Relaxed structures: P6/mmm LaCu2(0001) on I4/mcm Pt3Ge(101)

7 cells of LaCu2(0001) on 4 of Pt3Ge(101), with [1-540] along [010]; the film is strained by −1.1% and −2.6% in the plane and +3.2% along its normal. The learned potential PET-MAD placed the film on the substrate, for up to three pairs of terminations. DFT then relaxed up to 6 Å on each side of the interface, with the rest of the substrate held and the rest of the film rigid, and the same atoms of each slab alone.

The interface (42 Cu, 24 Ge, 21 La and 72 Pt atoms), relaxed in r2SCAN+rVV10:
159
Lattice="11.0376 0 0 5.5188 9.7022 0 0 0 38.4" pbc="T T F"
Ge 5.639 3.516 7.293
Ge 11.158 3.516 7.293
Ge 8.398 8.367 7.293
Ge 13.917 8.367 7.293
Pt 1.71 0.767 7.423
Pt 7.229 0.767 7.423
Pt 4.47 5.619 7.423
Pt 9.988 5.619 7.423
Pt 2.572 3.594 7.6
Pt 8.09 3.594 7.6
Pt 5.331 8.445 7.6
Pt 10.85 8.445 7.6
Pt 4.367 1.437 7.668
Pt 9.886 1.437 7.668
Pt 7.126 6.288 7.668
Pt 12.645 6.288 7.668
Pt 6.441 2.44 9.517
Pt 11.96 2.44 9.517
Pt 9.2 7.291 9.517
Pt 14.719 7.291 9.517
Ge 5.339 0.242 9.635
Ge 10.858 0.242 9.635
Ge 8.099 5.093 9.635
Ge 13.617 5.093 9.635
Pt 2.816 0.325 9.888
Pt 8.335 0.325 9.888
Pt 5.576 5.176 9.888
Pt 11.095 5.176 9.888
Pt 3.8 2.965 10.068
Pt 9.319 2.965 10.068
Pt 6.559 7.816 10.068
Pt 12.078 7.816 10.068
Pt 7.24 4.014 11.782
Pt 12.759 4.014 11.782
Pt 10 8.865 11.782
Pt 15.519 8.865 11.782
Ge 2.759 1.783 12.047
Pt 5.519 1.783 12.047
Ge 8.278 1.783 12.047
Pt 11.038 1.783 12.047
Ge 5.519 6.634 12.047
Pt 8.278 6.634 12.047
Ge 11.038 6.634 12.047
Pt 13.797 6.634 12.047
Pt 4.46 4.391 12.311
Pt 9.979 4.391 12.311
Pt 7.22 9.242 12.311
Pt 12.739 9.242 12.311
Pt 3.818 0.744 14.052
Pt 9.337 0.744 14.052
Pt 6.577 5.595 14.052
Pt 12.096 5.595 14.052
Pt 2.799 3.339 14.282
Ge 10.96 3.302 14.319
Pt 8.352 3.399 14.343
Pt 5.607 8.22 14.258
Ge 8.172 8.208 14.342
Pt 11.106 8.216 14.344
Ge 13.754 8.235 14.315
Ge 5.439 3.408 14.355
Pt 6.569 1.258 14.529
Pt 1.002 1.111 14.604
Pt 3.829 6.065 14.55
Pt 9.299 6.052 14.595
Ge 2.924 4.715 16.443
Pt 12.829 6.973 16.36
Ge 11.089 9.663 16.406
Pt 8.206 0.085 16.539
Pt 4.448 2.117 16.474
Pt 9.945 2.289 16.491
Pt 5.404 4.75 16.525
Pt 7.25 6.894 16.473
Pt 10.958 4.869 16.571
Pt 8.13 9.588 16.567
Pt 4.621 7.881 16.701
Pt 1.666 2.712 16.791
Ge 8.516 4.752 16.794
Pt 7.207 2.665 16.893
Pt 9.951 7.52 16.885
Ge 0.215 0.315 17.092
Pt 3.557 6.104 18.422
Pt 12.034 8.566 18.441
Ge 3.114 1.528 18.476
Ge 11.645 6.164 18.627
Ge 5.919 6.81 18.583
Ge 8.03 1.138 18.85
Pt 6.966 4.678 18.892
Pt 9.263 3.195 19.332
Pt 9.29 6.029 19.254
Pt 9.175 8.891 19.309
Pt 5.627 1.255 19.372
Pt 11.733 1.97 19.364
Pt 4.488 3.644 19.367
Pt 12.91 4.294 19.448
Pt 14.534 8.62 19.38
Pt 6.343 8.973 19.493
La 6.901 3.157 21.291
La 3.788 5.953 21.276
La 11.623 8.726 21.298
La 10.093 0.529 21.432
La 2.943 1.722 21.427
La 10.842 4.478 21.386
La 7.792 7.255 21.357
Cu 7.703 0.851 23.445
Cu 5.338 1.319 23.436
Cu 4.576 3.636 23.406
Cu 13.238 4.086 23.438
Cu 6.142 5.475 23.406
Cu 12.465 6.389 23.372
Cu 10.094 6.837 23.443
Cu 5.368 7.777 23.422
Cu 14.022 8.252 23.387
Cu 11.671 2.226 23.549
Cu 8.513 4.992 23.504
Cu 9.327 9.14 23.456
Cu 6.946 9.604 23.508
Cu 9.277 2.694 23.556
La 3.785 5.939 25.336
La 10.084 0.356 25.407
La 3.006 1.773 25.4
La 6.918 3.156 25.392
La 10.894 4.549 25.405
La 7.731 7.312 25.398
La 11.669 8.686 25.356
Cu 7.738 0.84 27.345
Cu 5.362 1.308 27.341
Cu 11.68 2.226 27.345
Cu 9.304 2.694 27.341
Cu 4.585 3.612 27.345
Cu 13.247 4.08 27.341
Cu 8.527 4.998 27.345
Cu 6.151 5.466 27.341
Cu 12.469 6.384 27.345
Cu 10.093 6.852 27.341
Cu 5.373 7.77 27.345
Cu 14.035 8.238 27.341
Cu 9.315 9.156 27.345
Cu 6.939 9.624 27.341
La 10.105 0.383 29.32
La 3.01 1.769 29.32
La 6.952 3.155 29.32
La 10.894 4.541 29.32
La 3.798 5.928 29.32
La 7.74 7.313 29.32
La 11.682 8.7 29.32
Cu 7.745 0.845 31.153
Cu 5.369 1.314 31.152
Cu 11.687 2.231 31.153
Cu 9.311 2.7 31.152
Cu 4.591 3.617 31.153
Cu 13.253 4.086 31.152
Cu 8.533 5.003 31.153
Cu 6.157 5.472 31.152
Cu 12.475 6.389 31.153
Cu 10.099 6.858 31.152
Cu 5.379 7.775 31.153
Cu 14.041 8.244 31.152
Cu 9.321 9.161 31.153
Cu 6.946 9.63 31.152

The strained slab of P6/mmm LaCu2(0001) alone (42 Cu and 21 La atoms), relaxed in r2SCAN+rVV10:
63
Lattice="11.0376 0 0 5.5188 9.7022 0 0 0 23.04" pbc="T T F"
La 10.102 0.366 6.715
La 3.006 1.753 6.715
La 6.948 3.139 6.714
La 10.889 4.525 6.715
La 3.794 5.911 6.715
La 7.736 7.297 6.716
La 11.678 8.683 6.715
Cu 7.739 0.824 8.453
Cu 5.367 1.295 8.454
Cu 11.681 2.211 8.454
Cu 9.309 2.681 8.453
Cu 4.585 3.597 8.453
Cu 13.251 4.067 8.453
Cu 8.527 4.982 8.453
Cu 6.155 5.453 8.453
Cu 12.469 6.369 8.454
Cu 10.097 6.839 8.454
Cu 5.374 7.755 8.454
Cu 14.039 8.225 8.454
Cu 9.316 9.141 8.455
Cu 6.944 9.611 8.454
La 10.098 0.366 10.439
La 3.002 1.753 10.439
La 6.944 3.138 10.438
La 10.886 4.524 10.438
La 3.791 5.91 10.439
La 7.733 7.296 10.439
La 11.675 8.682 10.439
Cu 7.742 0.828 12.445
Cu 5.366 1.296 12.44
Cu 11.684 2.214 12.445
Cu 9.308 2.682 12.44
Cu 4.588 3.6 12.445
Cu 13.25 4.068 12.44
Cu 8.53 4.987 12.445
Cu 6.154 5.454 12.44
Cu 12.472 6.372 12.445
Cu 10.097 6.84 12.44
Cu 5.377 7.758 12.445
Cu 14.039 8.226 12.44
Cu 9.319 9.145 12.445
Cu 6.943 9.612 12.44
La 10.109 0.372 14.42
La 3.013 1.758 14.42
La 6.955 3.144 14.42
La 10.897 4.53 14.42
La 3.802 5.916 14.42
La 7.744 7.302 14.42
La 11.686 8.688 14.42
Cu 7.748 0.833 16.253
Cu 5.372 1.302 16.252
Cu 11.69 2.219 16.253
Cu 9.314 2.688 16.252
Cu 4.595 3.605 16.253
Cu 13.256 4.074 16.252
Cu 8.537 4.991 16.253
Cu 6.161 5.46 16.252
Cu 12.479 6.377 16.253
Cu 10.103 6.846 16.252
Cu 5.383 7.763 16.253
Cu 14.045 8.232 16.252
Cu 9.325 9.149 16.253
Cu 6.949 9.618 16.252

The interface (42 Cu, 24 Ge, 21 La and 72 Pt atoms), relaxed in r2SCAN+rVV10:
159
Lattice="11.0376 0 0 5.5188 9.7022 0 0 0 38.4" pbc="T T F"
Ge 5.639 3.516 7.564
Ge 11.158 3.516 7.564
Ge 8.398 8.367 7.564
Ge 13.917 8.367 7.564
Pt 1.71 0.767 7.694
Pt 7.229 0.767 7.694
Pt 4.47 5.619 7.694
Pt 9.988 5.619 7.694
Pt 4.367 1.437 7.94
Pt 9.886 1.437 7.94
Pt 2.572 3.594 7.871
Pt 8.09 3.594 7.871
Pt 7.126 6.288 7.94
Pt 12.645 6.288 7.94
Pt 5.331 8.445 7.871
Pt 10.85 8.445 7.871
Pt 6.441 2.44 9.789
Pt 11.96 2.44 9.789
Pt 9.2 7.291 9.789
Pt 14.719 7.291 9.789
Ge 5.339 0.242 9.906
Ge 10.858 0.242 9.906
Ge 8.099 5.093 9.906
Ge 13.617 5.093 9.906
Pt 2.816 0.325 10.16
Pt 8.335 0.325 10.16
Pt 5.576 5.176 10.16
Pt 11.095 5.176 10.16
Pt 3.8 2.965 10.339
Pt 9.319 2.965 10.339
Pt 6.559 7.816 10.339
Pt 12.078 7.816 10.339
Pt 7.24 4.014 12.053
Pt 12.759 4.014 12.053
Pt 10 8.865 12.053
Pt 15.519 8.865 12.053
Ge 2.759 1.783 12.319
Pt 5.519 1.783 12.319
Ge 8.278 1.783 12.319
Pt 11.038 1.783 12.319
Ge 5.519 6.634 12.319
Pt 8.278 6.634 12.319
Ge 11.038 6.634 12.319
Pt 13.797 6.634 12.319
Pt 4.46 4.391 12.583
Pt 9.979 4.391 12.583
Pt 7.22 9.242 12.583
Pt 12.739 9.242 12.583
Pt 3.818 0.744 14.324
Pt 9.337 0.744 14.324
Pt 6.577 5.595 14.324
Pt 12.096 5.595 14.324
Ge 8.299 8.171 14.526
Ge 5.54 3.35 14.551
Pt 8.327 3.329 14.601
Pt 2.809 3.373 14.569
Ge 10.957 3.374 14.607
Pt 11.087 8.197 14.556
Ge 13.764 8.235 14.618
Pt 5.55 8.25 14.64
Pt 1.026 1.21 14.84
Pt 3.816 6.024 14.82
Pt 6.577 1.123 14.864
Pt 9.312 5.949 14.867
Pt 4.464 2.265 16.56
Pt 12.768 7.019 16.602
Pt 7.256 7.111 16.573
Pt 2.697 0.034 16.796
Pt 10.041 2.11 16.775
Pt 10.937 4.793 16.805
Ge 2.907 4.855 16.849
Pt 5.512 4.864 16.764
Ge 5.64 0.136 16.925
Ge 5.624 9.651 16.908
Pt 13.797 9.656 16.86
Ge 8.403 4.848 16.978
Pt 10.042 7.625 17.023
Pt 1.698 2.711 17.132
Pt 7.32 2.68 17.175
Pt 4.533 7.467 17.173
Ge 3.104 1.399 18.776
Pt 12.093 8.615 18.79
Ge 8.952 1.943 18.923
Pt 3.844 3.835 18.901
Ge 11.043 6.298 18.887
Pt 6.751 8.608 18.878
Pt 8.465 6.304 18.964
Pt 5.543 1.644 19.112
Pt 13.851 6.385 19.13
Pt 6.499 4.349 19.284
Pt 12.014 4.145 19.405
Ge 5.407 6.6 19.363
Pt 14.062 9.533 20.263
Pt 1.278 1.322 20.37
Pt 9.203 4.012 20.39
Pt 10.038 8.052 20.5
Cu 7.423 2.207 20.939
Cu 3.803 0.814 21.099
Cu 4.574 4.939 21.095
Cu 5.365 9.067 21.061
Cu 6.119 0.206 21.155
Cu 2.872 3.182 21.15
Cu 12.521 7.582 21.176
Cu 7.715 8.631 21.243
Cu 9.939 1.679 21.269
Cu 14.882 7.255 21.282
Cu 10.927 5.726 21.357
Cu 8.489 6.308 21.524
Cu 11.53 3.411 21.696
Cu 6.926 4.487 21.708
La 5.267 2.56 23.171
La 13.322 5.365 23.178
La 13.971 9.537 23.238
La 1.428 1.119 23.317
La 6.109 6.829 23.282
La 9.244 3.947 23.401
La 10.107 8.138 23.371
Cu 2.994 3.062 25.248
Cu 11.667 3.513 25.191
Cu 6.864 4.442 25.188
Cu 6.125 0.291 25.272
Cu 3.757 0.765 25.302
Cu 10.055 1.661 25.275
Cu 7.66 2.137 25.279
Cu 4.524 4.916 25.256
Cu 10.892 5.82 25.27
Cu 8.478 6.289 25.277
Cu 14.802 7.215 25.269
Cu 12.45 7.679 25.281
Cu 7.7 8.602 25.335
Cu 5.311 9.066 25.303
La 1.386 1.217 27.22
La 5.327 2.603 27.22
La 9.27 3.989 27.22
La 13.211 5.375 27.22
La 6.116 6.761 27.22
La 10.058 8.147 27.22
La 14 9.533 27.22
Cu 6.129 0.293 29.243
Cu 3.756 0.76 29.239
Cu 10.071 1.679 29.243
Cu 7.698 2.146 29.239
Cu 2.976 3.065 29.243
Cu 11.64 3.532 29.239
Cu 6.918 4.451 29.243
Cu 4.545 4.918 29.239
Cu 10.86 5.837 29.243
Cu 8.486 6.304 29.239
Cu 14.802 7.223 29.243
Cu 12.429 7.69 29.239
Cu 7.706 8.609 29.243
Cu 5.333 9.076 29.239
La 1.394 1.217 30.935
La 5.336 2.603 30.935
La 9.278 3.989 30.935
La 13.22 5.375 30.935
La 6.125 6.761 30.935
La 10.067 8.147 30.935
La 14.009 9.533 30.935

The strained slab of P6/mmm LaCu2(0001) alone (42 Cu and 21 La atoms), relaxed in r2SCAN+rVV10:
63
Lattice="11.0376 0 0 5.5188 9.7022 0 0 0 23.04" pbc="T T F"
Cu 6.128 0.302 6.677
Cu 3.753 0.771 6.677
Cu 10.071 1.687 6.676
Cu 7.695 2.157 6.677
Cu 2.974 3.074 6.677
Cu 11.636 3.543 6.676
Cu 6.917 4.46 6.677
Cu 4.541 4.929 6.677
Cu 10.858 5.846 6.677
Cu 8.482 6.316 6.677
Cu 14.8 7.232 6.676
Cu 12.425 7.701 6.677
Cu 7.705 8.619 6.677
Cu 5.33 9.086 6.677
La 1.392 1.229 8.546
La 5.335 2.615 8.547
La 9.276 4.001 8.546
La 13.218 5.387 8.546
La 6.123 6.772 8.547
La 10.065 8.159 8.547
La 14.007 9.545 8.546
Cu 6.126 0.305 10.558
Cu 3.752 0.769 10.559
Cu 10.067 1.691 10.558
Cu 7.694 2.155 10.558
Cu 2.972 3.077 10.558
Cu 11.636 3.541 10.558
Cu 6.914 4.464 10.558
Cu 4.541 4.926 10.559
Cu 10.856 5.849 10.557
Cu 8.483 6.313 10.558
Cu 14.798 7.235 10.558
Cu 12.425 7.699 10.558
Cu 7.702 8.622 10.558
Cu 5.329 9.085 10.558
La 1.39 1.23 12.543
La 5.332 2.617 12.543
La 9.274 4.003 12.543
La 13.216 5.389 12.543
La 6.12 6.775 12.543
La 10.062 8.161 12.543
La 14.004 9.547 12.543
Cu 6.134 0.307 14.566
Cu 3.761 0.774 14.561
Cu 10.076 1.693 14.566
Cu 7.703 2.16 14.561
Cu 2.98 3.079 14.566
Cu 11.645 3.546 14.561
Cu 6.922 4.465 14.566
Cu 4.549 4.932 14.561
Cu 10.864 5.851 14.566
Cu 8.491 6.318 14.561
Cu 14.806 7.237 14.566
Cu 12.433 7.704 14.561
Cu 7.71 8.623 14.566
Cu 5.337 9.09 14.561
La 1.399 1.231 16.257
La 5.341 2.617 16.257
La 9.283 4.003 16.257
La 13.225 5.389 16.257
La 6.129 6.775 16.257
La 10.071 8.161 16.257
La 14.013 9.547 16.257
